Monoclinic Sc3S4 from first principles

The starting structure is a guess, made by putting other elements into another crystal's structure, and relaxing or resizing it with learned potentials.

r2SCAN: meta-GGA DFT (VASP), gave the structure
PBEsol: plane-wave DFT (VASP), relaxed for itself
PET-OMat-S: machine-learned potential, relaxed for itself

Computing times, on virtual CPUs of a shared AMD EPYC server
Method | k-points | One run
r2SCAN (VASP) | 11×11×6 | not given
r2SCAN (GPAW) | 11×11×6 | 14 min on 8 CPUs
PBEsol (VASP) | 11×11×6 | not given
TM (VASP) | 11×11×6 | not given
PET-OMat-S | n/a | under 1 s on 1 CPU
One run is the wall time to compute the 7-atom cell from scratch, at fixed geometry with those k-points, plus any analysis of its bands, orbitals and charges, which differs between methods.

The formation energy's elemental references include the S8 molecule. The density of states is a broadened average over interpolated bands, and can be 20% or more from the value at the Fermi level itself.

Property | Method and value
Formation energy (eV/atom) | r2SCAN gives −2.229, PBEsol gives −2.026, PET-OMat-S gives −1.952
Volume per atom (Å³) | r2SCAN gives 20.22, PBEsol gives 19.35, PET-OMat-S gives 20.25
Bulk modulus (GPa) | PET-OMat-S gives 62
Density of states at E_F (states/eV per atom) | r2SCAN gives 0.30, PBEsol gives 0.28

It has no band gap in r2SCAN, and the states at the Fermi level are mainly Sc d.

At 0 K, PET-OMat-S finds no imaginary vibration in a supercell of 56 atoms.

The crystal is monoclinic (C2/m). Its primitive cell in extended XYZ format, in Å:
7
Lattice="-1.1905 5.9959 -1.8422 -1.1905 5.9959 1.8422 6.4084 -0.0093 0" pbc="T T T"
S 2.032 1.556 0
S 1.995 10.426 0
S -0.115 4.5 0
S 4.142 7.482 0
Sc 0 0 0
Sc 4.171 2.934 0
Sc -0.144 9.049 0